Relaxed structures: Fm-3m PtIn2(110) on Fm-3m Cu(100)

2 cells of PtIn2(110) on 9 of Cu(100), with [1-12] along [011]; the film is strained by +2.7% and −3.2% in the plane and +0.5% along its normal. The learned potential PET-MAD placed the film on the substrate, for up to three pairs of terminations. DFT then relaxed up to 6 Å on each side of the interface, with the rest of the substrate held and the rest of the film rigid, and the same atoms of each slab alone.

The interface (63 Cu, 24 In and 12 Pt atoms), relaxed in r2SCAN+rVV10:
99
Lattice="-7.5718 0 0 -2.5239 -7.5718 0 0 0 38.4" pbc="T T F"
Cu -7.572 -5.049 7.215
Cu -5.048 -5.049 7.215
Cu -2.524 -5.049 7.215
Cu -7.572 -2.525 7.215
Cu -5.048 -2.525 7.215
Cu -2.524 -2.525 7.215
Cu -5.048 -0.001 7.215
Cu -2.524 -0.001 7.215
Cu 0 -0.001 7.215
Cu -8.834 -6.311 8.933
Cu -6.311 -6.311 8.933
Cu -3.787 -6.311 8.933
Cu -6.311 -3.787 8.933
Cu -3.787 -3.787 8.933
Cu -1.263 -3.787 8.933
Cu -6.311 -1.263 8.933
Cu -3.787 -1.263 8.933
Cu -1.263 -1.263 8.933
Cu -7.571 -7.571 10.71
Cu -5.047 -7.571 10.71
Cu -2.523 -7.571 10.71
Cu -7.571 -5.047 10.71
Cu -5.047 -5.047 10.71
Cu -2.523 -5.047 10.71
Cu -7.571 -2.523 10.71
Cu -5.047 -2.523 10.71
Cu -2.523 -2.523 10.71
Cu -8.834 -6.31 12.464
Cu -6.31 -6.31 12.464
Cu -3.786 -6.31 12.464
Cu -6.31 -3.786 12.464
Cu -3.786 -3.786 12.464
Cu -1.262 -3.786 12.464
Cu -6.31 -1.262 12.464
Cu -3.786 -1.262 12.464
Cu -1.262 -1.262 12.464
Cu -5.041 -7.568 14.238
Cu -7.578 -5.055 14.24
Cu -5.045 -5.055 14.249
Cu -2.523 -5.048 14.24
Cu -7.572 -2.524 14.24
Cu -5.049 -2.517 14.249
Cu -2.517 -2.517 14.24
Cu -5.054 -0.004 14.238
Cu 0 0 14.245
Cu -8.851 -6.333 16.029
Cu -6.322 -6.335 16.013
Cu -3.771 -6.303 16.034
Cu -6.324 -3.799 15.998
Cu -3.77 -3.773 15.998
Cu -1.261 -3.786 16.023
Cu -6.323 -1.269 16.033
Cu -3.772 -1.237 16.012
Cu -1.244 -1.239 16.028
Cu -5.065 -5.031 17.728
Cu -5.029 -2.541 17.727
Cu -5.057 -7.485 17.846
Cu -7.603 -5.135 17.765
Cu -2.523 -4.964 17.831
Cu -7.572 -2.608 17.831
Cu -2.492 -2.437 17.765
Cu -5.036 -0.087 17.845
Cu -7.57 -0.001 17.847
In -8.774 -6.499 19.929
Pt -3.872 -5.842 19.877
Pt -6.221 -1.734 19.877
In -1.319 -1.076 19.929
In -6.361 -4.571 19.994
In -3.732 -3.005 19.994
In -5.029 -6.699 22.197
Pt -7.559 -5.633 22.204
In -2.581 -4.762 22.176
In -7.512 -2.813 22.177
Pt -2.534 -1.943 22.204
In -5.064 -0.877 22.197
In -8.795 -6.657 24.464
Pt -3.785 -5.689 24.466
In -6.337 -4.685 24.47
In -3.756 -2.89 24.47
Pt -6.308 -1.885 24.467
In -1.298 -0.918 24.463
In -5.018 -6.663 26.729
Pt -7.57 -5.68 26.73
In -2.552 -4.699 26.73
In -7.542 -2.877 26.729
Pt -2.522 -1.894 26.73
In -5.076 -0.913 26.73
In -8.811 -6.673 28.975
Pt -3.783 -5.682 29.009
In -6.326 -4.689 28.973
In -3.763 -2.887 28.975
Pt -6.307 -1.896 29.009
In -1.278 -0.904 28.973
Pt -7.566 -5.683 31.154
Pt -2.518 -1.897 31.154
In -5.039 -6.706 31.277
In -2.52 -4.658 31.275
In -7.562 -2.92 31.277
In -5.044 -0.872 31.275

The strained slab of Fm-3m PtIn2(110) alone (24 In and 12 Pt atoms), relaxed in r2SCAN+rVV10:
36
Lattice="-7.5718 0 0 -2.5239 -7.5718 0 0 0 25.6" pbc="T T F"
In -8.804 -6.686 7.039
In -6.34 -4.676 7.039
In -3.756 -2.9 7.039
In -1.292 -0.89 7.039
Pt -3.786 -5.681 7.246
Pt -6.31 -1.896 7.246
Pt -7.573 -5.681 9.338
Pt -2.525 -1.895 9.338
In -5.016 -6.669 9.402
In -2.557 -4.692 9.403
In -7.54 -2.884 9.402
In -5.081 -0.907 9.403
In -8.805 -6.666 11.646
In -6.341 -4.695 11.646
In -3.757 -2.88 11.646
In -1.293 -0.909 11.646
Pt -3.787 -5.681 11.675
Pt -6.311 -1.895 11.675
In -5.021 -6.663 13.924
Pt -7.574 -5.68 13.925
In -2.555 -4.699 13.925
In -7.545 -2.877 13.924
Pt -2.526 -1.894 13.925
In -5.079 -0.913 13.925
In -8.814 -6.673 16.17
Pt -3.786 -5.682 16.204
In -6.329 -4.69 16.168
In -3.767 -2.887 16.17
Pt -6.31 -1.896 16.204
In -1.281 -0.904 16.168
Pt -7.569 -5.683 18.349
Pt -2.521 -1.897 18.349
In -5.042 -6.706 18.472
In -2.523 -4.659 18.47
In -7.566 -2.92 18.472
In -5.047 -0.873 18.47
